Relaxed structures: P-6m2 ZrTe(10-11) on P63mc GaN(10-10)

5 cells of ZrTe(10-11) on 6 of GaN(10-10), with [10-1-2] along [0001]; the film is strained by +2.1% and +0.9% in the plane and −0.5% along its normal. The learned potential PET-MAD placed the film on the substrate, for up to three pairs of terminations. DFT then relaxed up to 6 Å on each side of the interface, with the rest of the substrate held and the rest of the film rigid, and the same atoms of each slab alone.

The interface (84 Ga, 84 N, 25 Te and 25 Zr atoms), relaxed in r2SCAN+rVV10:
218
Lattice="0 10.3655 0 -9.5471 -5.1828 0 0 0 43.2" pbc="T T F"
N -6.364 -1.958 6.61
N -6.364 3.224 6.61
N -3.182 3.224 6.61
N 0.001 3.224 6.61
N -3.182 8.407 6.61
N 0.001 8.407 6.61
Ga -6.366 -0.168 6.874
Ga -3.183 -0.168 6.874
Ga -6.366 5.015 6.874
Ga -3.183 5.015 6.874
Ga -0.001 5.015 6.874
Ga -0.001 10.198 6.874
Ga -7.954 -2.578 7.415
Ga -4.772 -2.578 7.415
Ga -7.954 2.605 7.415
Ga -4.772 2.605 7.415
Ga -1.59 2.605 7.415
Ga -1.59 7.788 7.415
N -7.957 0.658 7.489
N -4.774 0.658 7.489
N -1.592 0.658 7.489
N -7.957 5.841 7.489
N -4.774 5.841 7.489
N -1.592 5.841 7.489
N -7.955 -1.96 9.335
N -4.773 -1.96 9.335
N -7.955 3.223 9.335
N -4.773 3.223 9.335
N -1.59 3.223 9.335
N -1.59 8.406 9.335
Ga -7.957 -0.02 9.389
Ga -4.774 -0.02 9.389
Ga -1.592 -0.02 9.389
Ga -7.957 5.163 9.389
Ga -4.774 5.163 9.389
Ga -1.592 5.163 9.389
Ga -9.546 -2.577 10.243
Ga -6.364 -2.577 10.243
Ga -9.546 2.605 10.243
Ga -6.364 2.606 10.243
Ga -3.181 2.606 10.243
Ga -3.181 7.788 10.243
N -6.367 0.646 10.253
N -3.184 0.646 10.253
N -0.002 0.646 10.253
N -6.367 5.829 10.253
N -3.184 5.829 10.253
N -0.002 5.829 10.253
N -6.365 -1.953 12.091
Ga -6.365 0 12.091
Ga -3.182 0 12.091
Ga 0 0 12.091
N -6.365 3.23 12.091
N -3.182 3.23 12.091
N 0 3.23 12.091
Ga -6.365 5.183 12.091
Ga -3.182 5.183 12.091
Ga 0 5.183 12.091
N -3.182 8.413 12.091
N 0 8.413 12.091
Ga -7.956 -2.592 13.01
Ga -4.774 -2.592 13.01
N -7.956 0.639 13.01
N -4.774 0.639 13.01
N -1.591 0.639 13.01
Ga -7.956 2.591 13.01
Ga -4.774 2.591 13.01
Ga -1.591 2.591 13.01
N -7.956 5.822 13.01
N -4.774 5.821 13.01
N -1.591 5.822 13.01
Ga -1.591 7.774 13.01
N -7.956 -1.953 14.847
N -4.774 -1.953 14.847
Ga -7.956 0 14.847
Ga -4.774 0 14.847
Ga -1.591 0 14.847
N -7.956 3.23 14.847
N -4.774 3.23 14.847
N -1.591 3.23 14.847
Ga -7.956 5.182 14.847
Ga -4.774 5.183 14.847
Ga -1.591 5.183 14.847
N -1.591 8.413 14.847
Ga -6.365 -2.592 15.766
N -6.365 0.639 15.766
N -3.182 0.639 15.766
N 0 0.639 15.766
Ga -6.365 2.591 15.766
Ga -3.182 2.591 15.766
Ga 0 2.591 15.766
N -6.365 5.822 15.766
N -3.182 5.822 15.766
N 0 5.822 15.766
Ga -3.182 7.774 15.766
Ga 0 7.774 15.766
N -6.365 -1.953 17.603
Ga -6.365 0 17.603
Ga -3.182 0 17.603
Ga 0 0 17.603
N -6.365 3.23 17.603
N -3.182 3.23 17.603
N 0 3.23 17.603
Ga -6.365 5.183 17.603
Ga -3.182 5.183 17.603
Ga 0 5.183 17.603
N -3.182 8.413 17.603
N 0 8.413 17.603
Ga -7.956 -2.592 18.522
Ga -4.774 -2.592 18.522
N -7.956 0.639 18.522
N -4.774 0.639 18.522
N -1.591 0.639 18.522
Ga -7.956 2.591 18.522
Ga -4.774 2.591 18.522
Ga -1.591 2.591 18.522
N -7.956 5.822 18.522
N -4.774 5.821 18.522
N -1.591 5.822 18.522
Ga -1.591 7.774 18.522
N -7.96 -1.947 20.345
N -4.766 -1.949 20.346
N -7.964 3.234 20.346
N -4.771 3.236 20.344
N -1.591 3.233 20.348
Ga -7.943 0.002 20.367
Ga -4.765 0.001 20.36
Ga -1.591 0.003 20.352
Ga -7.966 5.184 20.361
Ga -4.787 5.186 20.367
Ga -1.592 5.182 20.359
N -1.591 8.418 20.361
Ga -6.372 -2.592 21.241
Ga -6.358 2.591 21.241
N -9.542 0.648 21.271
N -6.341 0.641 21.292
N -3.169 0.641 21.281
N -0.015 0.64 21.285
Ga -9.544 2.594 21.258
Ga -3.181 2.598 21.278
Ga -0.002 2.597 21.279
N -6.389 5.824 21.292
N -3.189 5.832 21.272
Ga -3.185 7.777 21.259
N -6.312 -1.936 23.041
N -6.418 3.246 23.042
N -9.526 -1.966 23.085
Ga -9.522 -0.05 23.094
Ga -6.254 0.011 23.147
Ga -3.123 0.076 23.13
Ga -0.063 0.077 23.135
N -3.205 3.218 23.084
Ga -3.21 5.134 23.095
Ga -6.476 5.194 23.145
N -3.169 8.441 23.124
N -0.015 8.44 23.122
Ga -7.953 2.527 23.915
Ga -4.779 7.707 23.913
Ga -1.591 7.695 23.939
N -7.928 0.613 24.008
N -4.805 5.796 24.007
N -1.592 5.781 23.999
Ga -7.91 -2.453 24.128
Ga -4.818 2.723 24.122
N -4.69 0.68 24.154
N -1.596 0.681 24.248
Ga -1.593 2.707 24.164
N -8.038 5.861 24.156
Zr -7.546 -0.066 26.039
Zr -3.525 0.168 26.027
Zr -5.204 5.133 26.045
Zr -1.59 5.09 26.046
Zr -9.18 5.346 26.031
Te -5.427 -2.106 26.486
Te -7.298 3.073 26.486
Te -1.585 8.322 26.507
Te -9.293 -2.253 26.641
Te -3.449 2.938 26.635
Zr -7.322 -2.974 28.613
Zr -9.221 2.205 28.576
Zr -5.409 2.213 28.615
Zr -3.507 7.388 28.573
Zr -1.598 2.212 28.688
Te -7.328 -0.018 29.011
Te -3.508 -0.026 29.006
Te -9.225 5.155 29.011
Te -5.402 5.168 29.013
Te -1.592 5.176 29.028
Zr -9.229 -0.772 31.097
Zr -5.411 -0.772 31.097
Zr -1.592 -0.772 31.097
Zr -7.32 4.411 31.097
Zr -3.501 4.411 31.097
Te -7.32 -3.001 31.515
Te -9.229 2.182 31.515
Te -5.411 2.182 31.515
Te -1.592 2.182 31.515
Te -3.501 7.365 31.515
Zr -9.229 -3.737 33.673
Zr -7.32 1.445 33.673
Zr -3.501 1.445 33.673
Zr -5.41 6.628 33.673
Zr -1.591 6.628 33.673
Te -9.23 -0.802 33.983
Te -5.411 -0.802 33.983
Te -1.592 -0.802 33.983
Te -7.321 4.381 33.983
Te -3.502 4.381 33.983
Zr -7.321 -1.824 35.882
Zr -3.502 -1.824 35.882
Zr -9.23 3.359 35.882
Zr -5.412 3.359 35.882
Zr -1.593 3.359 35.882
Te -9.233 -3.897 36.635
Te -7.324 1.286 36.635
Te -3.505 1.286 36.635
Te -5.414 6.469 36.635
Te -1.595 6.469 36.635

The strained slab of P-6m2 ZrTe(10-11) alone (25 Te and 25 Zr atoms), relaxed in r2SCAN+rVV10:
50
Lattice="0 10.3655 0 -9.5471 -5.1828 0 0 0 24" pbc="T T F"
Te -9.204 -1.685 6.795
Te -5.385 -1.685 6.795
Te -7.294 3.498 6.795
Te -3.475 3.498 6.795
Te -1.566 8.68 6.795
Zr -9.202 -4.59 6.976
Zr -7.292 0.592 6.976
Zr -3.474 0.592 6.976
Zr -5.383 5.775 6.976
Zr -1.564 5.775 6.976
Zr -7.294 -2.735 9.009
Zr -9.203 2.447 9.009
Zr -5.384 2.447 9.009
Zr -1.565 2.447 9.009
Zr -3.475 7.63 9.009
Te -9.204 -4.997 9.684
Te -7.295 0.186 9.684
Te -3.476 0.186 9.684
Te -5.385 5.368 9.684
Te -1.566 5.368 9.684
Zr -9.202 -0.599 11.672
Zr -5.383 -0.599 11.672
Zr -1.564 -0.599 11.672
Zr -7.292 4.583 11.672
Zr -3.474 4.583 11.672
Te -7.292 -2.828 12.09
Te -9.202 2.355 12.09
Te -5.383 2.355 12.09
Te -1.564 2.355 12.09
Te -3.474 7.538 12.09
Zr -9.201 -3.565 14.248
Zr -7.292 1.618 14.248
Zr -3.473 1.618 14.248
Zr -5.383 6.801 14.248
Zr -1.564 6.801 14.248
Te -9.202 -0.629 14.559
Te -5.383 -0.629 14.559
Te -1.565 -0.629 14.559
Te -7.293 4.554 14.559
Te -3.474 4.553 14.559
Zr -7.293 -1.651 16.457
Zr -3.474 -1.651 16.457
Zr -9.203 3.532 16.457
Zr -5.384 3.532 16.457
Zr -1.565 3.532 16.457
Te -9.206 -3.724 17.211
Te -7.296 1.459 17.211
Te -3.477 1.459 17.211
Te -5.387 6.642 17.211
Te -1.568 6.642 17.211
